Relaxed surfaces of ScGeCo2 (Fm-3m)

Miller indices refer to the conventional cell with roughly a = 6.0 Å. A slab's termination, or an adsorbate's site, needn't be the most stable one. Unless it was free, the lattice is the bulk crystal's, which may come from another functional.

A (110) slab (12 Co, 6 Ge and 6 Sc atoms), relaxed in r2SCAN:
24
Lattice="4.2581 0 0 0 5.8013 0 0 0 25.5451" pbc="T T F"
Sc 2.129 2.9 7.302
Ge 2.129 0 7.519
Co 0 1.321 7.531
Co 0 4.481 7.531
Co 2.129 1.49 9.543
Ge 0 2.901 9.498
Co 2.129 4.311 9.543
Sc 0 0 9.647
Ge 2.129 0 11.709
Co 0 1.464 11.724
Sc 2.129 2.901 11.699
Co 0 4.337 11.724
Sc 0 0 13.846
Co 2.129 1.437 13.821
Ge 0 2.901 13.836
Co 2.129 4.364 13.821
Sc 2.129 2.901 15.898
Ge 2.129 0 16.047
Co 0 1.411 16.002
Co 0 4.391 16.002
Co 2.129 1.58 18.014
Ge 0 2.901 18.026
Co 2.129 4.221 18.015
Sc 0 0 18.243

A (331) slab (32 Co, 16 Ge and 16 Sc atoms, net moment 0.2 μB), relaxed in r2SCAN:
64
Lattice="4.2581 0 0 0 17.9171 0 0 0 25.9295" pbc="T T F"
Sc 0 17.773 7.536
Co 2.129 1.466 7.962
Co 0 10.426 7.977
Ge 0 2.752 8.205
Ge 2.129 11.803 8.225
Co 2.129 4.037 8.518
Co 0 13.048 8.518
Sc 2.129 14.659 8.626
Sc 0 5.608 8.651
Co 2.129 7.111 9.203
Co 0 16.014 9.252
Ge 0 8.409 9.514
Ge 2.129 17.387 9.497
Co 2.129 9.785 9.638
Co 0 0.857 9.861
Sc 2.129 2.279 10.291
Sc 0 11.244 10.301
Co 0 3.754 10.521
Co 2.129 12.724 10.553
Ge 2.129 5.137 10.798
Ge 0 14.078 10.846
Co 0 6.499 11.161
Co 2.129 15.453 11.168
Sc 2.129 7.947 11.565
Sc 0 16.882 11.596
Co 2.129 0.368 11.953
Co 0 9.325 11.96
Ge 0 1.805 12.299
Ge 2.129 10.787 12.302
Co 2.129 3.235 12.637
Co 0 12.184 12.659
Sc 0 4.619 12.947
Sc 2.129 13.586 12.983
Co 2.129 6.021 13.271
Co 0 14.97 13.293
Ge 0 7.418 13.628
Ge 2.129 16.4 13.631
Co 2.129 8.879 13.97
Co 0 17.837 13.976
Sc 2.129 1.322 14.334
Sc 0 10.258 14.365
Co 0 2.751 14.761
Co 2.129 11.706 14.768
Ge 2.129 4.127 15.084
Ge 0 13.068 15.132
Co 0 5.48 15.376
Co 2.129 14.451 15.408
Sc 2.129 6.961 15.628
Sc 0 15.926 15.638
Co 2.129 17.347 16.069
Co 0 8.42 16.292
Ge 0 0.818 16.432
Ge 2.129 9.796 16.416
Co 2.129 2.19 16.678
Co 0 11.093 16.726
Sc 0 3.546 17.303
Sc 2.129 12.597 17.279
Co 2.129 5.157 17.412
Co 0 14.168 17.412
Ge 0 6.402 17.705
Ge 2.129 15.453 17.725
Co 2.129 7.779 17.952
Co 0 16.739 17.968
Sc 2.129 0.432 18.393

A (111) slab (16 Co, 8 Ge and 8 Sc atoms), relaxed in r2SCAN with the first 12 atoms held:
32
Lattice="4.2581 0 0 0 7.1962 0 0 0 27.7724" pbc="T T F"
Co 2.129 3.326 11.741
Co 0 6.924 11.741
Ge 2.129 0.897 12.599
Ge 0 4.496 12.599
Co 0 2.067 13.457
Co 2.129 5.665 13.457
Sc 2.129 3.236 14.315
Sc 0 6.834 14.315
Co 2.129 0.807 15.173
Co 0 4.405 15.173
Ge 0 1.976 16.032
Ge 2.129 5.574 16.032
Sc 2.129 1.014 7.423
Sc 0 4.612 7.423
Co 0 2.217 8.432
Co 2.129 5.815 8.432
Ge 2.129 3.398 9.093
Ge 0 6.996 9.093
Co 2.129 0.987 9.973
Co 0 4.585 9.973
Sc 0 2.151 10.882
Sc 2.129 5.749 10.882
Co 2.129 3.157 16.887
Co 0 6.755 16.887
Sc 2.129 0.728 17.745
Sc 0 4.326 17.745
Co 0 1.881 18.873
Co 2.129 5.479 18.873
Ge 2.129 3.098 19.466
Ge 0 6.696 19.466
Co 2.129 0.697 20.203
Co 0 4.295 20.203

A (210) slab (32 Co, 16 Ge and 16 Sc atoms, net moment 2.9 μB), relaxed in r2SCAN:
64
Lattice="7.1962 0 0 2.1572 10.9388 0 0 0 25.5896" pbc="T T F"
Co 5.94 0.728 7.639
Co 1.966 9.54 7.649
Sc 6.543 9.637 7.947
Sc 2.123 4.304 8.076
Ge 3.404 1.487 8.173
Ge 8.053 7.115 8.154
Co 1.048 1.991 8.757
Co 4.228 10.46 8.775
Co 6.948 5.056 8.882
Co 5.792 7.397 8.947
Sc 5.728 2.743 9.255
Sc 3.272 8.027 9.296
Ge 4.505 5.381 9.527
Ge 9.149 10.87 9.643
Co 4.586 0.425 10.071
Co 3.308 3.213 10.069
Co 2.082 5.884 10.091
Co 7.982 8.7 10.084
Ge 0.874 3.707 10.704
Ge 5.54 9.191 10.722
Sc 2.161 1.001 10.828
Sc 6.858 6.467 10.899
Co 6.88 1.581 11.426
Co 5.662 4.223 11.435
Co 3.147 9.689 11.436
Co 4.38 7.015 11.453
Ge 4.504 2.072 12.11
Sc 3.23 4.795 12.125
Ge 2 7.556 12.109
Sc 7.894 10.272 12.144
Co 2.067 2.621 12.793
Co 8.03 5.298 12.791
Co 6.717 8.125 12.798
Co 5.483 10.802 12.797
Sc 6.853 3.151 13.446
Ge 0.889 0.413 13.48
Ge 5.55 5.867 13.48
Sc 4.32 8.629 13.465
Co 3.17 6.408 14.136
Co 5.71 0.904 14.163
Co 4.403 3.735 14.153
Co 1.888 9.2 14.154
Sc 7.888 6.956 14.69
Sc 3.232 1.483 14.762
Ge 2.01 4.232 14.867
Ge 6.676 9.716 14.886
Co 0.806 2.059 15.518
Co 6.764 4.723 15.506
Co 5.468 7.539 15.499
Co 4.242 10.21 15.521
Ge 5.597 2.553 15.947
Ge 3.045 8.043 16.063
Sc 4.278 5.396 16.294
Sc 9.018 10.68 16.334
Co 1.758 6.026 16.642
Co 7.798 8.367 16.708
Co 4.345 0.493 16.833
Co 3.322 2.963 16.814
Ge 1.989 0.997 17.416
Ge 6.693 6.308 17.436
Sc 5.427 9.119 17.514
Sc 1.007 3.786 17.643
Co 5.584 3.883 17.941
Co 6.65 1.756 17.95
